Relaxed structures from a DFT study of Ta on Al's site in InAl7N8 (Cm)

They can include metastable forms and reference structures, such as a clean host or a free molecule. Learned potentials proposed many of the starting structures, and made any amorphous part.

A periodic cell (Al27In4N32Ta, atomic moments summing to 1.4 μB), relaxed in r2SCAN:
64
Lattice="-5.0701 6.3149 5.4776 5.0701 6.3149 -5.4776 -5.1002 6.3149 -5.4806" pbc="T T T"
Al -0.024 11.042 -8.211
N -0.727 9.474 -7.45
Al -2.616 9.511 -7.361
Al -2.527 12.631 -7.31
N -0.614 12.616 -7.29
Al -2.637 15.788 -7.312
N -3.255 9.672 -5.554
N 1.93 6.321 -5.469
In -0.02 9.437 -5.481
N 2.107 9.464 -5.491
In -5.082 12.638 -5.491
N -2.977 12.665 -5.482
N -3.166 15.758 -5.458
Al -0.03 12.622 -5.445
Al -5.108 15.79 -5.445
N -0.661 7.716 -4.493
Al 2.554 7.892 -4.538
N -5.709 8.029 -4.467
Ta -2.804 7.95 -4.515
N -5.778 10.958 -4.479
Al -2.529 11.114 -4.53
N -0.658 11.152 -4.476
Al -2.533 14.212 -4.53
N -5.75 14.324 -4.477
N -5.735 17.271 -4.478
N -3.177 4.729 -2.726
Al -0.011 4.755 -2.737
N 1.9 4.779 -2.742
Al -5.152 7.903 -2.678
Al -0.023 7.864 -2.739
N 1.901 7.875 -2.732
Al -5.093 11.021 -2.749
N -3.174 11.034 -2.724
Al -0.009 11.068 -2.732
Al -5.091 14.226 -2.741
N -3.18 14.229 -2.729
N -3.254 7.945 -2.496
N -0.722 6.309 -1.962
N -5.825 9.486 -1.96
N -0.709 12.628 -1.964
Al -7.546 12.593 -1.907
N -5.634 12.621 -1.864
Al -2.513 3.156 -1.847
N -0.602 3.158 -1.848
Al -2.604 6.3 -1.782
Al -2.469 9.511 -1.777
N -0.561 9.472 -1.821
Al -2.6 12.639 -1.835
N -7.96 12.451 -0.116
Al -0.082 3.204 -0.014
N -3.156 6.308 0.047
In -5.042 9.448 -0.025
N -2.941 9.495 0.04
In -10.092 12.624 -0.027
Al -5.105 12.585 -0.001
Al -2.548 4.725 0.941
Al -7.574 10.985 0.942
Al -2.513 11.079 0.947
N -5.726 7.775 1.005
Al -2.523 7.899 0.951
N -5.705 11.121 1.002
N -3.177 4.734 2.729
Al -5.08 7.874 2.749
N -3.159 7.88 2.764

A periodic cell (Al27In4N32Ta, charge -2), relaxed in r2SCAN:
64
Lattice="-5.0701 6.3149 5.4776 5.0701 6.3149 -5.4776 -5.1002 6.3149 -5.4806" pbc="T T T"
Al -0.024 11.089 -8.259
N -0.724 9.5 -7.481
Al -2.606 9.506 -7.33
Al -2.522 12.642 -7.279
N -0.609 12.624 -7.255
Al -2.626 15.804 -7.293
N 1.825 6.318 -5.455
In -0.077 9.445 -5.494
N 2.04 9.48 -5.491
N -3.2 9.634 -5.507
In -5.077 12.619 -5.459
In -5.027 6.414 -5.444
Al -0.021 12.625 -5.416
N -2.968 12.665 -5.446
Al -5.124 15.841 -5.441
N -3.168 15.785 -5.434
Ta -2.905 7.717 -4.64
Al 2.424 7.895 -4.509
N -5.773 10.919 -4.498
Al -2.523 11.091 -4.514
N -0.655 11.163 -4.459
Al -2.521 14.221 -4.503
N -5.739 14.348 -4.508
N -5.819 17.275 -4.488
N -0.653 7.794 -4.412
N -5.924 8.109 -4.366
Al -5.09 11.008 -2.769
Al -5.077 14.258 -2.772
N -3.171 4.722 -2.704
Al 0.005 4.731 -2.665
N 1.907 4.785 -2.694
Al -5.141 7.882 -2.712
Al -0.036 7.875 -2.699
N 1.867 7.88 -2.654
N -3.187 11.013 -2.726
Al -0.038 11.086 -2.702
N -3.179 14.255 -2.722
N -3.218 7.946 -2.567
N -5.575 12.64 -1.996
N -0.727 6.304 -1.932
N -5.812 9.487 -1.934
Al -7.507 12.614 -1.945
N -0.805 12.597 -1.949
N -0.603 3.139 -1.801
Al -2.511 3.159 -1.813
Al -2.61 6.313 -1.796
Al -2.478 9.499 -1.802
N -0.57 9.486 -1.801
Al -2.675 12.631 -1.807
N -7.353 12.447 -0.149
Al -0.041 3.096 0.016
N -3.144 6.312 0.049
In -5.039 9.428 -0.004
N -2.945 9.492 0.016
Al -5.373 12.587 0.016
Al -2.546 4.703 0.939
Al -2.51 7.917 0.937
Al -2.58 11.095 0.949
Al -7.55 11.002 0.97
N -5.716 7.763 1.053
N -5.659 11.04 1.108
N -3.189 4.747 2.737
N -3.145 7.894 2.734
Al -5.077 7.834 2.839

A periodic cell (Al27In4N32Ta, charge -2, atomic moments summing to 1.2 μB), relaxed in r2SCAN:
64
Lattice="-5.0701 6.3149 5.4776 5.0701 6.3149 -5.4776 -5.1002 6.3149 -5.4806" pbc="T T T"
Al -0.037 11.068 -8.24
N -0.739 9.486 -7.473
Al -2.629 9.504 -7.36
Al -2.529 12.627 -7.271
N -0.621 12.614 -7.262
Al -2.628 15.799 -7.286
N -3.274 9.648 -5.573
N 1.825 6.306 -5.469
In -0.086 9.448 -5.482
N 2.028 9.488 -5.499
In -5.075 12.622 -5.456
In -4.982 6.473 -5.427
N -2.97 12.639 -5.438
Al -0.03 12.62 -5.426
Al -5.118 15.849 -5.441
N -3.164 15.782 -5.432
Ta -2.768 7.863 -4.576
Al 2.376 7.888 -4.508
N -5.79 10.933 -4.492
Al -2.528 11.034 -4.503
N -0.657 11.167 -4.455
Al -2.528 14.21 -4.512
N -5.739 14.354 -4.504
N -5.771 17.319 -4.496
N -0.54 7.754 -4.416
N -5.985 8.11 -4.365
Al -5.093 11.016 -2.767
Al -5.076 14.25 -2.771
N -3.185 4.727 -2.72
Al 0.007 4.727 -2.672
N 1.91 4.784 -2.721
Al -5.186 7.897 -2.71
Al -0.02 7.874 -2.68
N -3.196 11.025 -2.717
Al -0.033 11.084 -2.696
N -3.177 14.248 -2.725
N 1.873 7.871 -2.634
N -3.273 7.903 -2.524
N -5.58 12.64 -1.997
N -0.733 6.297 -1.929
N -5.815 9.498 -1.927
Al -2.471 9.476 -1.856
Al -7.503 12.613 -1.923
N -0.773 12.611 -1.927
N -0.622 3.134 -1.808
Al -2.528 3.16 -1.825
Al -2.62 6.297 -1.782
N -0.56 9.484 -1.798
Al -2.657 12.629 -1.803
N -7.341 12.471 -0.122
Al -0.108 3.111 0.027
In -5.007 9.419 -0.012
N -2.915 9.495 0
Al -5.349 12.556 0.003
N -3.153 6.309 0.056
Al -2.561 4.706 0.948
Al -2.51 7.916 0.933
Al -2.55 11.104 0.926
N -5.723 7.762 1.033
Al -7.522 10.997 0.961
N -5.645 11.018 1.1
N -3.187 4.746 2.749
N -3.16 7.884 2.734
Al -5.094 7.842 2.805

A periodic cell (Al27In4N32Ta, charge -4), relaxed in r2SCAN:
64
Lattice="-5.0701 6.3149 5.4776 5.0701 6.3149 -5.4776 -5.1002 6.3149 -5.4806" pbc="T T T"
Al -0.004 11.086 -8.258
N -0.687 9.524 -7.584
Al -2.582 9.49 -7.309
Al 2.469 9.484 -7.291
N -0.595 12.613 -7.268
Al -2.491 12.602 -7.228
Al -2.593 15.811 -7.234
N -3.552 9.686 -5.615
In -5.018 6.52 -5.473
N 1.94 9.527 -5.519
In -0.359 9.353 -5.434
In -5.024 12.552 -5.444
N -2.92 12.569 -5.39
N -3.129 15.815 -5.389
Al -5.085 15.852 -5.431
Ta -2.737 8.059 -4.687
Al 2.108 7.848 -4.498
Al -2.46 10.88 -4.467
N -5.887 10.95 -4.455
Al -2.506 14.193 -4.514
N -5.691 14.319 -4.527
N -5.72 17.34 -4.517
N 0.145 7.635 -4.357
N -0.56 11.237 -4.437
Al -5.235 7.902 -2.756
Al -5.107 11.033 -2.768
Al -5.066 14.254 -2.774
Al 0.02 4.722 -2.677
N -3.168 4.755 -2.733
N 1.934 4.772 -2.726
N -3.226 11.035 -2.722
Al 0.001 11.099 -2.689
N -3.176 14.233 -2.736
N -3.312 7.866 -2.571
Al 0.071 7.865 -2.601
N 1.954 7.871 -2.446
Al -2.428 9.436 -2.007
N -0.772 12.632 -1.98
N -5.593 12.65 -1.965
N -0.725 6.294 -1.912
N -5.792 9.51 -1.931
N -0.695 3.137 -1.842
Al -2.614 6.318 -1.795
N -0.511 9.492 -1.783
Al -2.634 12.603 -1.838
Al -7.507 12.652 -1.84
N -3.166 12.497 -0.07
Al -0.32 3.112 0.039
Al -5.071 6.327 0.04
N -3.14 6.341 0.046
In -4.931 9.427 -0.042
N -2.846 9.458 -0.047
Al -5.24 12.546 0.021
N -7.278 12.601 0.007
Al -2.466 7.907 0.926
Al -2.49 11.069 0.896
Al -2.657 4.712 0.953
N -5.703 7.798 1.002
Al -7.49 11.039 0.986
N -1.036 1.727 1.095
N -5.619 11.001 1.081
N -3.153 7.893 2.735
N -3.163 4.769 2.818
Al -5.099 7.867 2.779

A periodic cell (Al27In4N32Ta, charge -4, atomic moments summing to 1.1 μB), relaxed in r2SCAN:
64
Lattice="-5.0701 6.3149 5.4776 5.0701 6.3149 -5.4776 -5.1002 6.3149 -5.4806" pbc="T T T"
Al 0.002 11.095 -8.278
N -0.677 9.535 -7.616
Al 2.485 9.481 -7.268
N -0.586 12.626 -7.283
Al -2.578 9.404 -7.226
Al -2.49 12.612 -7.247
Al -2.596 15.827 -7.247
In -5.01 6.574 -5.478
In -0.327 9.357 -5.496
N 1.918 9.531 -5.504
N -3.515 9.793 -5.544
In -5.046 12.554 -5.444
N -2.945 12.634 -5.413
Al -0.018 12.624 -5.445
N -3.138 15.801 -5.397
Al -5.089 15.854 -5.446
Ta -2.661 7.919 -4.764
N -5.692 17.371 -4.551
Al 2.104 7.86 -4.491
Al -2.527 10.998 -4.509
N -0.633 11.202 -4.456
Al -2.518 14.209 -4.514
N -5.698 14.328 -4.537
N 0.058 7.629 -4.363
N -5.894 10.956 -4.444
Al -5.201 7.923 -2.77
Al -5.109 11.041 -2.763
Al -5.064 14.259 -2.782
N -3.16 4.745 -2.726
N 1.964 4.756 -2.699
N -3.202 11.023 -2.728
Al -0.019 11.093 -2.707
N -3.169 14.235 -2.728
Al 0.057 4.699 -2.647
Al 0.059 7.847 -2.603
N -3.284 7.917 -2.571
N 1.935 7.884 -2.476
N -0.765 12.625 -1.975
N -5.583 12.658 -1.965
N -0.722 6.277 -1.912
N -5.791 9.519 -1.926
Al -2.465 9.463 -1.893
N -0.679 3.126 -1.812
Al -2.613 6.327 -1.813
N -0.548 9.482 -1.809
Al -2.628 12.608 -1.824
Al -7.522 12.718 -1.825
N -3.173 12.504 -0.052
N -3.156 6.332 0.03
In -4.938 9.395 -0.034
N -2.852 9.476 -0.02
N -7.275 12.444 -0.005
Al -5.234 12.506 0.025
Al -0.244 3.126 0.063
Al -2.474 7.902 0.913
Al -2.481 11.08 0.932
Al -2.653 4.718 0.962
N -5.722 7.774 1.001
Al -7.451 10.962 1.02
N -1.039 1.754 1.099
N -5.579 10.961 1.114
N -3.185 7.898 2.655
N -3.187 4.786 2.813
Al -5.098 7.865 2.773

A periodic cell (Al27In4N32Ta, charge -3, atomic moments summing to 0.5 μB), relaxed in r2SCAN:
64
Lattice="-5.0701 6.3149 5.4776 5.0701 6.3149 -5.4776 -5.1002 6.3149 -5.4806" pbc="T T T"
Al -0.004 11.086 -8.254
N -0.713 9.526 -7.57
Al -2.601 9.507 -7.323
Al 2.491 9.482 -7.281
N -0.586 12.623 -7.271
Al -2.492 12.622 -7.242
Al -2.587 15.812 -7.247
N -3.452 9.721 -5.591
In -5.036 6.558 -5.467
In -0.33 9.336 -5.461
N 1.924 9.525 -5.52
In -5.051 12.576 -5.442
N -2.947 12.624 -5.409
Al -0.013 12.619 -5.434
N -3.134 15.811 -5.402
Al -5.084 15.853 -5.438
Ta -2.747 7.936 -4.688
Al 2.11 7.86 -4.494
N -5.858 10.943 -4.459
Al -2.516 10.994 -4.513
N -0.633 11.188 -4.458
Al -2.512 14.211 -4.51
N -5.703 14.337 -4.517
N -5.696 17.361 -4.528
N 0.095 7.624 -4.355
Al -5.222 7.915 -2.755
Al -5.09 11.024 -2.768
Al -5.066 14.258 -2.769
Al 0.022 4.728 -2.674
N -3.167 4.753 -2.73
N 1.936 4.788 -2.73
N -3.192 11.009 -2.735
Al -0.016 11.079 -2.709
N -3.172 14.235 -2.729
N -3.259 7.906 -2.593
Al 0.066 7.85 -2.595
N 1.944 7.881 -2.471
N -5.58 12.642 -1.963
N -0.75 12.617 -1.972
N -0.728 6.289 -1.908
N -5.78 9.513 -1.92
Al -2.454 9.46 -1.878
Al -7.496 12.63 -1.885
N -0.666 3.136 -1.828
Al -2.612 6.319 -1.794
N -0.543 9.481 -1.796
Al -2.62 12.606 -1.838
N -3.163 12.506 -0.069
Al -0.234 3.113 0.041
In -4.956 9.413 -0.016
N -2.866 9.467 -0.003
N -7.343 12.53 -0.042
Al -5.225 12.527 0.012
N -3.148 6.333 0.051
Al -2.63 4.697 0.943
Al -2.476 7.902 0.942
Al -2.483 11.087 0.911
N -5.708 7.773 1.017
Al -7.49 11.004 0.993
N -1.032 1.76 1.103
N -5.626 11.005 1.085
N -3.148 7.889 2.746
N -3.176 4.757 2.79
Al -5.09 7.861 2.789

A periodic cell (Al27In4N32Ta, charge -3, atomic moments summing to 1.8 μB), relaxed in r2SCAN:
64
Lattice="-5.0701 6.3149 5.4776 5.0701 6.3149 -5.4776 -5.1002 6.3149 -5.4806" pbc="T T T"
Al -0.02 11.083 -8.253
N -0.706 9.515 -7.511
Al -2.612 9.426 -7.268
Al -2.508 12.618 -7.266
N -0.6 12.63 -7.278
Al -2.615 15.817 -7.276
In -4.948 6.524 -5.451
In -0.162 9.409 -5.476
N 1.983 9.494 -5.483
N -3.393 9.757 -5.547
In -5.061 12.597 -5.437
Al -0.021 12.625 -5.441
N -2.958 12.65 -5.432
N -3.152 15.776 -5.422
Al -5.104 15.856 -5.447
Ta -2.616 7.886 -4.737
Al 2.336 7.883 -4.499
N -5.842 10.947 -4.464
Al -2.53 11.036 -4.501
N -0.646 11.182 -4.461
Al -2.522 14.21 -4.511
N -5.719 14.355 -4.514
N -5.728 17.35 -4.52
N -0.418 7.669 -4.38
N -6.019 8.097 -4.372
Al -5.103 11.035 -2.761
Al -5.07 14.262 -2.77
N -3.17 4.729 -2.721
N 1.953 4.756 -2.701
Al -5.159 7.921 -2.742
N -3.198 11.037 -2.715
Al -0.027 11.094 -2.7
N -3.169 14.249 -2.722
Al 0.05 4.701 -2.639
N -3.264 7.922 -2.575
Al 0.009 7.852 -2.647
N 1.893 7.873 -2.603
N -5.572 12.659 -1.988
N -0.713 6.278 -1.908
N -5.805 9.511 -1.927
Al -2.468 9.473 -1.884
N -0.774 12.617 -1.939
Al -7.514 12.68 -1.872
N -0.645 3.124 -1.792
Al -2.546 3.163 -1.802
Al -2.608 6.32 -1.817
N -0.55 9.481 -1.809
Al -2.648 12.628 -1.799
N -7.281 12.37 -0.095
N -3.151 6.321 0.027
In -4.968 9.394 -0.026
N -2.878 9.497 -0.021
Al -5.304 12.501 0.017
N -3.223 12.594 0.009
Al -0.144 3.129 0.055
Al -2.492 7.916 0.911
Al -2.516 11.093 0.939
Al -2.602 4.722 0.958
N -5.725 7.761 1.02
Al -7.467 10.949 0.996
N -5.587 10.961 1.131
N -3.181 7.891 2.666
N -3.19 4.771 2.772
Al -5.096 7.851 2.792

A periodic cell (Al27In4N32Ta, charge -1, atomic moments summing to 0.7 μB), relaxed in r2SCAN:
64
Lattice="-5.0701 6.3149 5.4776 5.0701 6.3149 -5.4776 -5.1002 6.3149 -5.4806" pbc="T T T"
Al -0.038 11.068 -8.229
N -0.735 9.487 -7.455
Al -2.619 9.497 -7.338
Al -2.532 12.639 -7.275
N -0.617 12.627 -7.256
Al -2.638 15.803 -7.284
In -0.056 9.447 -5.479
N 2.05 9.48 -5.484
N -3.237 9.609 -5.496
In -5.09 12.642 -5.458
N 1.825 6.319 -5.445
In -5.011 6.422 -5.432
Al -0.034 12.619 -5.414
N -2.983 12.651 -5.447
Al -5.123 15.833 -5.432
N -3.173 15.768 -5.429
Ta -2.837 7.819 -4.574
Al 2.436 7.889 -4.509
N -5.784 10.953 -4.478
Al -2.539 11.096 -4.501
N -0.672 11.155 -4.451
Al -2.534 14.21 -4.505
N -5.749 14.353 -4.483
N -5.776 17.305 -4.486
N -0.679 7.777 -4.423
N -5.912 8.116 -4.363
Al -5.089 11.02 -2.751
Al -5.074 14.25 -2.755
N -3.185 4.728 -2.713
Al 0.007 4.733 -2.664
N 1.911 4.779 -2.69
Al -5.188 7.913 -2.678
Al -0.037 7.87 -2.691
N 1.863 7.879 -2.663
N -3.18 11.019 -2.71
Al -0.036 11.079 -2.696
N -3.172 14.246 -2.714
N -3.249 7.939 -2.556
N -5.582 12.64 -1.97
N -0.735 6.303 -1.93
N -5.82 9.505 -1.912
Al -7.502 12.593 -1.929
N -0.76 12.609 -1.913
N -0.607 3.142 -1.792
Al -2.519 3.16 -1.818
Al -2.617 6.299 -1.779
Al -2.482 9.504 -1.779
N -0.579 9.479 -1.797
Al -2.654 12.636 -1.783
N -7.406 12.426 -0.129
Al -0.11 3.149 0.037
In -5.027 9.421 0.009
N -2.935 9.491 0.037
Al -5.38 12.559 0.009
N -3.157 6.315 0.057
Al -2.559 4.714 0.953
N -5.729 7.756 1.048
Al -2.519 7.911 0.961
Al -7.526 10.97 0.972
Al -2.563 11.105 0.954
N -5.651 11.031 1.109
N -3.195 4.74 2.743
Al -5.092 7.846 2.813
N -3.161 7.877 2.765

A periodic cell (Al27In4N32Ta, charge -1, atomic moments summing to 1.9 μB), relaxed in r2SCAN:
64
Lattice="-5.0701 6.3149 5.4776 5.0701 6.3149 -5.4776 -5.1002 6.3149 -5.4806" pbc="T T T"
Al -0.022 11.062 -8.212
N -0.725 9.483 -7.472
Al -2.607 9.52 -7.361
Al -2.518 12.646 -7.292
N -0.6 12.626 -7.269
Al -2.625 15.773 -7.295
N -3.163 9.687 -5.561
In -0.091 9.474 -5.482
N 2.022 9.483 -5.486
In -5.074 12.608 -5.466
N -2.967 12.668 -5.456
Al -0.085 6.285 -5.445
In -5.075 6.411 -5.431
Al -5.124 9.414 -5.409
Al -5.104 15.802 -5.426
N -3.159 15.756 -5.434
Ta -2.86 7.913 -4.534
Al 2.374 7.893 -4.508
N -5.765 10.925 -4.463
Al -2.519 11.119 -4.511
Al -2.529 14.213 -4.505
N -5.741 14.318 -4.471
N -5.74 17.285 -4.478
N -0.639 7.752 -4.447
N -5.986 8.04 -4.404
N -0.656 11.182 -4.438
N -3.178 4.723 -2.707
Al -0.014 4.743 -2.702
N 1.901 4.79 -2.732
Al -5.11 7.908 -2.749
Al -0.053 7.869 -2.696
N 1.844 7.871 -2.662
Al -5.096 11.011 -2.731
N -3.177 11.028 -2.706
Al -0.01 11.073 -2.695
Al -5.091 14.225 -2.729
N -3.18 14.226 -2.706
N -3.189 7.923 -2.476
N -0.722 6.295 -1.932
N -5.808 9.473 -1.94
Al -7.56 12.588 -1.889
N -5.647 12.623 -1.852
N -0.718 12.623 -1.926
Al -2.513 3.154 -1.806
N -0.596 3.151 -1.8
Al -2.596 6.291 -1.758
Al -2.469 9.502 -1.761
N -0.569 9.483 -1.789
Al -2.607 12.632 -1.806
N -7.948 12.45 -0.099
In -5.044 9.453 -0.006
N -3.202 12.61 0.014
Al -5.088 6.321 0.054
N -3.142 6.302 0.075
N -2.939 9.494 0.057
Al -2.542 4.697 0.956
N -5.719 7.783 1.041
Al -2.515 7.898 0.966
Al -7.589 10.987 0.963
N -5.722 11.121 1.037
Al -2.522 11.087 0.957
N -3.173 4.723 2.748
Al -5.081 7.871 2.797
N -3.157 7.879 2.773

A periodic cell (Al27In4N32Ta, charge +1, atomic moments summing to 0.7 μB), relaxed in r2SCAN:
64
Lattice="-5.0701 6.3149 5.4776 5.0701 6.3149 -5.4776 -5.1002 6.3149 -5.4806" pbc="T T T"
Al -0.039 11.035 -8.185
Al -2.626 9.495 -7.359
N -0.74 9.47 -7.419
Al -2.532 12.623 -7.286
N -0.614 12.618 -7.272
Al -2.639 15.795 -7.284
In 0.003 9.461 -5.465
N 2.118 9.461 -5.463
N -3.271 9.582 -5.526
In -5.089 12.635 -5.466
N -2.985 12.642 -5.459
N 1.926 6.316 -5.45
Al -0.041 12.627 -5.424
Al -5.117 15.783 -5.418
N -3.175 15.78 -5.435
N -0.652 7.729 -4.456
Al 2.551 7.883 -4.516
N -5.701 8.002 -4.457
N -5.78 10.954 -4.454
Al -2.534 11.091 -4.503
N -0.664 11.152 -4.46
Al -2.547 14.21 -4.513
N -5.761 14.319 -4.453
Ta -2.695 8.002 -4.439
N -5.752 17.258 -4.45
N -3.193 4.725 -2.706
Al -0.025 4.757 -2.721
N 1.888 4.771 -2.718
Al -5.192 7.903 -2.662
Al 0.002 7.873 -2.689
N 1.911 7.876 -2.706
Al -5.109 11.029 -2.721
N -3.192 11.03 -2.706
Al -0.016 11.068 -2.716
Al -5.103 14.225 -2.717
N -3.193 14.228 -2.71
N -3.246 7.914 -2.55
N -0.724 12.628 -1.957
N -0.727 6.316 -1.943
N -5.825 9.483 -1.941
Al -7.564 12.614 -1.87
Al -2.52 3.151 -1.831
N -0.609 3.16 -1.831
Al -2.603 6.266 -1.754
Al -2.47 9.528 -1.766
N -0.565 9.473 -1.795
N -5.654 12.626 -1.821
Al -2.614 12.639 -1.824
Al -0.13 3.196 0.008
In -5.065 9.458 0.003
N -2.958 9.483 0.039
N -8.01 12.575 -0.042
Al -5.093 12.582 0.022
In 0.011 12.599 -0.018
N -3.164 6.306 0.06
Al -2.551 4.732 0.974
N -5.741 7.779 1.02
Al -2.534 7.894 0.965
Al -7.601 11.014 0.964
N -5.734 11.142 1.017
Al -2.532 11.064 0.966
N -3.181 4.746 2.77
Al -5.094 7.875 2.759
N -3.174 7.878 2.775

A periodic cell (Al27In4N32Ta, charge +2), relaxed in r2SCAN:
64
Lattice="-5.0701 6.3149 5.4776 5.0701 6.3149 -5.4776 -5.1002 6.3149 -5.4806" pbc="T T T"
Al -0.025 10.971 -8.214
N -0.748 9.458 -7.434
Al -2.63 9.465 -7.318
Al -2.593 12.595 -7.285
N -0.634 12.573 -7.264
Al -2.703 15.815 -7.28
N -2.975 6.323 -5.473
N 1.918 6.312 -5.456
N -3.172 9.473 -5.457
In 0.005 9.481 -5.496
N 2.12 9.475 -5.474
In -5.098 12.637 -5.471
N -2.985 12.627 -5.464
Al -0.031 6.32 -5.445
Al -0.022 12.613 -5.378
Al -5.121 15.782 -5.426
N -3.172 15.796 -5.439
Al -2.507 7.902 -4.584
Al 2.467 7.89 -4.55
N -0.649 7.79 -4.462
N -5.769 8.002 -4.519
N -5.752 10.926 -4.458
Al -2.552 11.051 -4.524
N -0.678 11.146 -4.461
Al -2.558 14.208 -4.521
N -5.759 14.321 -4.46
N -5.757 17.266 -4.464
N -3.193 4.723 -2.711
N 1.886 4.746 -2.719
Al -0.024 4.76 -2.729
Ta -5.142 7.907 -2.709
N -3.176 7.921 -2.72
Al -0.009 7.881 -2.719
N 1.937 7.877 -2.707
N -3.189 11.035 -2.712
Al -5.088 11.104 -2.734
Al -0.02 11.072 -2.732
Al -5.104 14.226 -2.722
N -3.194 14.231 -2.717
N -0.708 6.322 -1.958
N -0.732 12.636 -1.982
N -5.833 9.53 -1.93
Al -2.504 3.15 -1.834
N -0.586 3.164 -1.835
Al -2.57 6.265 -1.795
Al -2.459 9.53 -1.801
N -0.557 9.478 -1.807
Al -7.587 12.642 -1.835
N -5.671 12.643 -1.809
Al -2.615 12.643 -1.833
In 0.03 12.577 -0.067
Al -0.004 3.203 -0.02
N -3.154 6.311 0.028
N -2.953 9.475 0.003
In -5.052 9.491 0.064
Al -2.532 4.73 0.963
N -5.747 7.784 1.002
Al -2.53 7.894 0.959
Al -7.622 11.06 0.957
Al -2.533 11.057 0.957
N -5.75 11.181 1.011
Al -5.091 7.88 2.749
N -3.176 4.763 2.767
N -3.181 7.875 2.758

A periodic cell (Al27In4N32Ta), relaxed in r2SCAN:
64
Lattice="-5.0701 6.3149 5.4776 5.0701 6.3149 -5.4776 -5.1002 6.3149 -5.4806" pbc="T T T"
Al -0.02 10.969 -8.236
N -0.748 9.458 -7.435
Al -2.629 9.477 -7.307
Al -2.596 12.608 -7.285
Al -2.704 15.824 -7.333
N -0.655 12.467 -7.206
Al -0.035 6.3 -5.458
In -0.032 9.518 -5.481
N 2.064 9.515 -5.474
N -2.984 12.645 -5.455
N -3.183 15.793 -5.455
N 1.91 6.342 -5.435
In -5.095 6.401 -5.374
N -3.174 9.481 -5.44
Al -5.127 15.811 -5.443
Al -2.503 7.885 -4.579
N -0.646 7.789 -4.492
Al 2.479 7.946 -4.517
N -5.842 8.16 -4.457
N -5.752 11.029 -4.512
Al -2.561 11.068 -4.505
Al -2.559 14.225 -4.504
N -5.758 14.35 -4.463
N -5.764 17.268 -4.477
N -0.693 11.181 -4.426
Al -0.016 4.725 -2.768
Al -5.131 11.094 -2.766
N -3.173 4.712 -2.723
N 1.888 4.75 -2.709
N -3.015 7.888 -2.703
Al -0.037 7.881 -2.739
N 1.872 7.869 -2.7
N -3.203 11.039 -2.695
Al -0.043 11.108 -2.688
Al -5.113 14.225 -2.719
N -3.205 14.233 -2.699
Ta -4.96 7.733 -2.569
N -5.951 9.585 -2.111
N -0.68 6.294 -1.988
N -0.722 12.657 -1.883
Al -2.511 3.152 -1.814
N -0.592 3.178 -1.805
Al -2.52 6.236 -1.787
Al -2.475 9.521 -1.771
N -0.571 9.483 -1.813
Al -7.609 12.64 -1.836
N -5.685 12.649 -1.825
Al -2.609 12.649 -1.8
In -5.08 9.374 -0.15
Al -0.036 3.236 0.028
N -3.144 6.332 0.03
In 0.019 6.382 -0.027
N -2.946 9.51 0.037
N -8.04 12.631 -0.008
Al -5.103 6.351 0.122
Al -7.595 11.046 0.926
Al -2.533 4.751 0.97
Al -2.537 7.929 0.966
N -5.715 11.109 0.956
Al -2.544 11.075 0.963
N -5.772 7.797 1.086
N -3.224 4.797 2.752
Al -5.1 7.893 2.798
N -3.185 7.891 2.771

A periodic cell (Al27In4N32Ta, atomic moments summing to 1.3 μB), relaxed in r2SCAN:
64
Lattice="-5.0701 6.3149 5.4776 5.0701 6.3149 -5.4776 -5.1002 6.3149 -5.4806" pbc="T T T"
Al -0.014 10.949 -8.218
N -0.748 9.444 -7.432
Al -2.628 9.471 -7.306
Al -2.563 12.593 -7.276
Al -2.718 15.844 -7.302
N -0.63 12.438 -7.223
N -2.976 6.319 -5.469
Al -0.032 6.306 -5.453
In -5.09 6.363 -5.454
In -0.023 9.509 -5.482
N 2.079 9.505 -5.469
N -2.991 12.638 -5.453
N 1.913 6.329 -5.441
N -3.167 9.477 -5.443
Al -0.038 12.654 -5.385
Al -5.138 15.806 -5.439
N -3.195 15.794 -5.44
N -0.633 7.79 -4.482
Al -2.503 7.888 -4.548
Al 2.491 7.924 -4.533
N -5.815 8.095 -4.512
N -5.752 11 -4.501
Al -2.558 11.061 -4.509
Al -2.561 14.219 -4.509
N -5.762 14.34 -4.463
N -5.752 17.282 -4.466
N -0.69 11.174 -4.438
Al -0.016 4.736 -2.759
Al -5.114 11.133 -2.761
N -3.173 4.709 -2.72
N 1.891 4.747 -2.711
N -3.038 7.876 -2.717
Al -0.018 7.879 -2.73
N 1.918 7.875 -2.695
N -3.199 11.038 -2.7
Al -0.047 11.096 -2.705
Al -5.109 14.229 -2.723
N -3.201 14.233 -2.7
Ta -5.104 7.885 -2.539
N -0.685 6.301 -1.982
N -5.962 9.697 -2.024
N -0.731 12.651 -1.92
Al -2.502 3.156 -1.815
N -0.585 3.178 -1.814
Al -2.547 6.27 -1.805
Al -2.493 9.48 -1.794
N -0.568 9.482 -1.812
Al -7.606 12.646 -1.829
Al -2.613 12.643 -1.811
N -5.684 12.672 -1.816
In -5.074 9.402 -0.096
Al -0.019 3.217 0.017
N -3.148 6.327 0.031
In 0.009 6.364 -0.025
N -2.937 9.5 0.03
Al -7.599 11.046 0.941
Al -2.537 4.754 0.965
Al -2.541 7.915 0.964
N -5.72 11.126 0.971
Al -2.536 11.068 0.963
N -5.772 7.789 1.07
N -3.225 4.802 2.753
Al -5.1 7.893 2.782
N -3.189 7.888 2.771
